Relaxed structures from a DFT study of an interstitial O2 molecule in amorphous In-Zn oxide (In:Zn = 1:5)

They can include metastable forms and reference structures, such as a clean host or a free molecule. Learned potentials proposed many of the starting structures, and made any amorphous part.

A periodic cell (In12O80Zn60, charge -2), relaxed in r2SCAN:
152
Lattice="12.2446 0 0 0 12.2446 0 0 0 12.2446" pbc="T T T"
O 7.632 1.457 0.023
Zn 3.78 5.912 0.009
O 9.24 11.203 0.04
Zn 7.45 10.244 0.365
In 9.553 6.238 0.478
O 5.816 11.113 0.512
Zn 7.662 3.267 0.715
O 3.938 7.823 0.732
In 5.843 0.983 1.03
Zn 11.917 1.644 0.959
O 5.649 3.189 1.015
O 0.605 6.985 1.011
O 10.064 8.184 1.108
O 0.815 0.087 1.288
O 1.069 3.02 1.341
Zn 3.957 11.008 1.352
Zn 0.311 4.987 1.601
Zn 2.227 7.939 1.585
Zn 11.816 8.669 1.618
O 3.868 0.755 1.749
In 5.715 6.715 1.685
O 1.275 9.681 1.661
O 7.85 6.488 1.829
Zn 2.168 1.556 1.986
O 10.578 5.123 2.009
O 3.994 5.354 1.997
O 10.462 1.258 2.13
In 9.629 11.508 2.126
O 7.973 10.116 2.266
Zn 8.562 8.275 2.374
O 8.307 3.239 2.526
Zn 10.237 3.243 2.596
Zn 4.991 3.756 2.774
O 11.112 10.167 2.894
O 6.289 0.609 3.104
Zn 8.153 5.095 3.227
O 4.46 10.619 3.161
Zn 6.447 10.873 3.16
In 0.781 11.229 3.203
Zn 2.665 5.742 3.456
O 2.541 7.718 3.474
O 5.687 7.749 3.49
O 0.794 5.152 3.559
Zn 7.779 1.698 3.657
O 2.201 0.53 3.761
O 6.309 4.854 3.832
Zn 11.123 5.888 3.807
Zn 4.081 8.853 3.827
O 8.987 0.111 3.991
In 4.296 0.551 4.007
Zn 10.613 1.151 4.237
O 4.364 2.673 4.25
O 8.905 8.105 4.269
O 11.074 3.004 4.355
Zn 10.498 9.161 4.469
O 9.458 5.268 4.686
Zn 1.196 8.205 4.72
O 11.998 0.046 4.778
O 11.603 7.524 4.782
Zn 7.061 8.503 4.766
Zn 5.446 6.24 4.903
Zn 0.493 3.867 5.033
O 1.297 10.117 5.016
O 6.942 10.377 4.977
O 3.577 5.607 5.194
Zn 1.379 1.056 5.415
O 8.002 2.549 5.351
Zn 8.6 11.253 5.527
Zn 6.901 4.08 5.567
Zn 8.917 6.755 5.767
O 4.114 8.835 5.792
Zn 9.854 3.614 5.883
O 1.814 2.835 5.952
O 6.966 7.005 5.984
O 4.295 11.798 6.01
In 3.788 3.606 6.072
O 10.19 10.217 6.09
Zn 2.853 10.391 6.147
Zn 5.529 10.252 6.262
Zn 12.085 10.875 6.275
Zn 3.404 7.084 6.456
O 11.724 4.715 6.571
O 1.492 7.575 6.573
Zn 7.22 1.644 6.848
O 5.567 4.842 6.792
In 11.874 6.741 6.85
O 0.993 0.043 7.098
O 5.355 2.102 7.131
O 8.274 4.623 7.108
O 10.265 2.163 7.235
O 7.985 12.123 7.16
O 9.898 7.204 7.472
Zn 12.011 1.465 7.576
Zn 6.803 6.15 7.683
Zn 10.015 9.149 7.716
Zn 4.809 0.37 7.835
O 6.311 9.396 7.768
O 7.682 3.571 8.006
O 12.056 9.453 8.022
O 2.89 10.068 8.142
Zn 9.45 0.426 8.209
O 3.405 4.072 8.221
Zn 5.463 3.636 8.394
O 3.559 7.26 8.414
Zn 12.066 4.369 8.487
Zn 4.63 8.939 8.526
In 1.616 8.421 8.567
Zn 7.455 10.68 8.616
Zn 1.972 11.707 8.657
Zn 9.334 2.981 8.819
O 3.301 0.825 8.916
O 0.642 6.246 8.919
O 11.139 0.158 8.976
Zn 2.518 2.578 8.999
O 0.562 2.666 9.008
Zn 2.754 5.632 9.145
Zn 9.448 6.287 9.249
O 9.238 9.99 9.277
O 6.091 11.927 9.28
O 10.31 4.515 9.38
O 7.426 6.42 9.468
Zn 11.474 10.626 9.467
O 8.585 1.414 9.712
O 5.981 3.419 10.22
Zn 12.129 1.284 10.264
Zn 6.697 1.409 10.292
O 5.107 9.115 10.417
O 1.249 12.173 10.485
Zn 6.442 7.727 10.712
O 1.684 8.428 10.676
Zn 6.988 4.963 10.775
O 10.397 7.079 10.847
Zn 5.247 11.104 10.845
Zn 3.113 0.63 10.937
O 2.799 2.632 11.056
O 2.393 5.509 11.071
In 0.416 6.713 11.093
Zn 10.47 3.819 11.207
O 11.641 9.934 11.244
O 4.988 1.02 11.315
In 9.726 9.16 11.289
Zn 3.461 8.811 11.359
Zn 9.261 0.743 11.467
O 10.876 1.937 11.56
Zn 4.614 3.02 11.578
Zn 1.492 3.774 11.732
O 8.662 4.534 11.817
O 12.061 4.757 11.798
O 5.751 6.132 11.842
O 7.794 8.57 11.764
O 3.217 10.8 11.832
In 1.094 10.779 12.075

A periodic cell (In12O80Zn60, charge -2), relaxed in HSE06:
152
Lattice="12.2446 0 0 0 12.2446 0 0 0 12.2446" pbc="T T T"
O 7.62 1.457 0.025
Zn 3.776 5.942 0.012
O 9.261 11.219 0.059
Zn 7.474 10.277 0.371
In 9.549 6.238 0.482
O 5.823 11.121 0.507
Zn 7.651 3.265 0.717
O 3.925 7.833 0.737
In 5.837 0.984 1.027
Zn 11.916 1.648 0.968
O 5.64 3.179 1.015
O 0.602 6.996 0.996
O 10.055 8.178 1.095
O 0.808 0.091 1.307
O 1.073 3.019 1.345
Zn 3.973 11.021 1.351
Zn 0.3 4.999 1.599
Zn 2.211 7.953 1.593
Zn 11.808 8.683 1.581
In 5.708 6.713 1.684
O 1.268 9.697 1.662
O 3.873 0.763 1.752
O 7.838 6.495 1.817
Zn 2.164 1.545 1.998
O 10.571 5.128 2.003
O 4.003 5.364 2.002
O 10.453 1.261 2.127
In 9.639 11.506 2.135
O 7.98 10.126 2.269
Zn 8.561 8.281 2.36
O 8.302 3.242 2.523
Zn 10.224 3.25 2.612
Zn 4.993 3.757 2.777
O 11.113 10.168 2.888
O 6.284 0.614 3.097
Zn 8.148 5.102 3.219
O 4.47 10.618 3.159
Zn 6.455 10.882 3.169
In 0.781 11.222 3.209
Zn 2.668 5.751 3.467
O 2.532 7.723 3.476
O 5.69 7.743 3.477
O 0.794 5.152 3.554
Zn 7.785 1.694 3.651
O 2.217 0.504 3.759
O 6.313 4.848 3.835
Zn 11.122 5.88 3.812
Zn 4.087 8.849 3.817
O 8.993 0.107 3.987
In 4.303 0.551 4.002
Zn 10.626 1.144 4.221
O 4.366 2.667 4.258
O 8.911 8.098 4.252
O 11.068 3.001 4.359
Zn 10.503 9.15 4.465
O 9.454 5.265 4.681
Zn 1.192 8.206 4.732
O 12.014 0.048 4.761
O 11.603 7.513 4.792
Zn 7.07 8.488 4.751
Zn 5.455 6.236 4.896
Zn 0.49 3.865 5.032
O 1.294 10.117 5.015
O 6.954 10.36 4.975
O 3.584 5.612 5.2
O 7.996 2.541 5.347
Zn 1.405 1.045 5.411
Zn 8.607 11.248 5.528
Zn 6.896 4.071 5.568
Zn 8.928 6.759 5.76
O 4.111 8.831 5.781
O 1.831 2.835 5.92
Zn 9.841 3.603 5.876
O 6.976 7 5.98
O 4.3 11.796 6.001
In 3.788 3.611 6.067
O 10.204 10.21 6.085
Zn 2.86 10.386 6.142
Zn 5.53 10.244 6.243
Zn 12.089 10.884 6.269
Zn 3.39 7.092 6.457
O 11.729 4.713 6.572
O 1.475 7.574 6.585
Zn 7.228 1.635 6.845
O 5.562 4.835 6.791
In 11.877 6.724 6.848
O 0.988 0.054 7.09
O 5.363 2.091 7.13
O 8.258 4.606 7.114
O 10.256 2.157 7.238
O 7.998 12.114 7.163
O 9.918 7.202 7.47
Zn 12.002 1.466 7.587
Zn 6.806 6.141 7.675
Zn 10.049 9.149 7.721
Zn 4.802 0.372 7.838
O 6.288 9.405 7.769
O 7.686 3.576 7.988
O 12.068 9.465 8.05
O 2.873 10.062 8.136
Zn 9.451 0.428 8.228
O 3.398 4.063 8.212
Zn 5.455 3.621 8.386
O 3.546 7.26 8.411
Zn 12.052 4.368 8.492
Zn 4.61 8.948 8.53
In 1.611 8.417 8.566
Zn 7.451 10.674 8.605
Zn 1.96 11.707 8.649
Zn 9.326 2.98 8.812
O 3.292 0.815 8.916
O 0.637 6.234 8.921
O 11.146 0.147 8.976
Zn 2.513 2.574 9.003
O 0.558 2.666 9.004
Zn 2.749 5.63 9.141
Zn 9.45 6.29 9.255
O 9.252 9.982 9.281
O 6.101 11.93 9.285
O 10.3 4.509 9.388
O 7.422 6.423 9.465
Zn 11.474 10.623 9.501
O 8.596 1.417 9.724
O 5.983 3.425 10.216
Zn 12.123 1.284 10.255
Zn 6.704 1.405 10.3
O 5.091 9.117 10.418
O 1.236 12.161 10.487
Zn 6.444 7.741 10.72
O 1.68 8.395 10.658
Zn 6.98 4.976 10.775
Zn 5.255 11.102 10.845
Zn 3.106 0.627 10.932
O 10.396 7.076 10.858
O 2.796 2.622 11.054
O 2.404 5.496 11.074
In 0.423 6.701 11.089
Zn 10.475 3.831 11.216
O 4.985 1.006 11.317
In 9.729 9.155 11.288
O 11.641 9.934 11.285
Zn 3.444 8.827 11.363
Zn 9.265 0.763 11.488
O 10.889 1.947 11.564
Zn 4.621 2.998 11.563
O 7.797 8.611 11.743
Zn 1.508 3.776 11.752
O 8.658 4.544 11.827
O 12.071 4.764 11.8
O 3.197 10.805 11.842
O 5.75 6.152 11.851
In 1.086 10.806 12.096

A periodic cell (In12O78Zn60), relaxed in r2SCAN:
150
Lattice="12.2446 0 0 0 12.2446 0 0 0 12.2446" pbc="T T T"
Zn 3.697 5.925 0.007
O 9.169 11.126 0.11
O 5.775 11.147 0.437
In 9.564 6.131 0.521
Zn 7.383 10.244 0.46
Zn 7.701 3.179 0.625
O 3.872 7.829 0.741
In 5.876 0.975 0.927
Zn 11.876 1.609 0.892
O 5.691 3.137 0.995
O 0.603 6.893 1.028
O 0.787 0.068 1.246
O 10.045 8.067 1.161
O 1.016 3.006 1.297
Zn 3.932 11.034 1.298
Zn 0.323 4.928 1.624
In 5.698 6.757 1.613
Zn 2.185 7.884 1.65
Zn 11.8 8.607 1.582
O 1.253 9.635 1.608
O 3.874 0.775 1.683
Zn 2.139 1.528 1.922
O 7.8 6.346 1.876
O 4.052 5.339 2.036
O 10.427 1.164 2.078
O 10.583 5.032 2.054
In 9.605 11.422 2.173
Zn 8.492 8.18 2.335
O 7.93 10.044 2.357
O 8.26 3.136 2.492
Zn 10.201 3.129 2.484
Zn 4.997 3.694 2.759
O 11.088 10.063 2.879
O 6.288 0.622 3.051
O 4.465 10.599 3.11
In 0.753 11.141 3.134
Zn 6.453 10.896 3.244
Zn 8.074 4.959 3.257
Zn 2.733 5.681 3.519
O 2.557 7.651 3.539
O 5.663 7.705 3.467
O 0.868 5.099 3.58
O 2.182 0.441 3.697
Zn 7.76 1.677 3.756
Zn 11.045 5.779 3.83
Zn 4.068 8.855 3.814
In 4.271 0.5 3.913
O 8.956 0.08 4.014
O 6.284 4.644 4.043
Zn 10.62 1.09 4.183
O 4.143 2.626 4.155
O 11.097 2.945 4.23
O 8.879 7.931 4.242
Zn 10.46 9.022 4.42
Zn 1.152 8.178 4.72
Zn 7.073 8.463 4.683
O 11.955 12.168 4.694
O 9.353 5.095 4.797
Zn 5.442 6.22 4.798
O 11.588 7.4 4.757
Zn 0.474 3.812 4.958
O 1.285 10.089 5.016
O 6.939 10.315 5.045
Zn 1.344 0.826 5.351
O 3.694 5.499 5.356
O 8.001 2.47 5.522
Zn 8.645 11.191 5.545
Zn 6.9 4.023 5.745
Zn 9.915 3.429 5.771
Zn 8.829 6.652 5.783
O 4.108 8.807 5.79
O 1.615 2.65 6.029
In 3.615 3.399 6.021
O 6.86 6.97 5.98
O 10.188 10.072 6.034
O 4.322 11.765 5.993
Zn 2.848 10.362 6.118
Zn 5.528 10.15 6.309
Zn 12.011 10.857 6.27
O 11.732 4.641 6.545
Zn 3.345 7.09 6.477
O 1.427 7.609 6.605
In 11.846 6.664 6.818
Zn 7.14 1.44 6.96
O 5.287 2.268 7.008
O 0.778 0.091 7.149
O 10.472 2.139 7.096
O 8.115 11.983 7.208
Zn 0.095 1.933 7.328
O 9.852 7.159 7.44
O 6.972 4.658 7.534
Zn 10.015 9.124 7.716
Zn 4.717 0.434 7.758
Zn 6.799 7.202 7.849
O 6.295 9.173 7.85
Zn 9.467 0.869 8.118
O 3.446 4.148 8.11
O 11.98 9.627 8.118
O 2.827 10.107 8.122
Zn 5.418 3.754 8.38
Zn 8.436 3.787 8.446
O 3.496 7.292 8.424
Zn 11.838 4.4 8.529
In 1.496 8.489 8.581
Zn 4.478 9.024 8.598
Zn 7.486 10.649 8.589
Zn 1.876 11.754 8.614
O 3.218 0.903 8.838
O 7.903 2 8.754
O 0.54 6.236 8.903
Zn 2.537 2.696 9.062
O 0.547 2.788 9.072
Zn 2.667 5.678 9.123
O 6.025 11.882 9.116
O 9.986 4.566 9.206
Zn 9.425 6.489 9.317
O 9.126 9.752 9.323
Zn 11.187 10.714 9.538
O 10.404 0.202 9.648
O 7.432 6.67 9.562
Zn 11.976 1.325 10.13
Zn 6.632 1.495 10.142
O 5.899 3.581 10.218
O 5.036 9.194 10.447
O 1.103 12.204 10.4
O 1.632 8.431 10.678
Zn 6.918 5.113 10.77
Zn 6.374 7.855 10.826
Zn 5.223 11.185 10.766
Zn 3.038 0.64 10.89
O 10.383 7.07 10.908
Zn 10.333 3.814 11.018
O 2.335 5.482 11.045
O 2.77 2.642 11.069
In 0.377 6.7 11.103
O 4.975 1.043 11.201
O 11.548 9.905 11.279
Zn 9.385 0.595 11.411
Zn 3.389 8.864 11.398
In 9.647 9.093 11.39
O 10.809 2.022 11.554
Zn 4.592 3.044 11.572
Zn 1.365 3.751 11.666
O 11.932 4.745 11.683
O 8.586 4.549 11.768
O 5.653 6.194 11.819
O 3.136 10.881 11.782
O 7.676 1.442 11.917
O 7.723 8.505 11.999
In 1.014 10.78 12.009
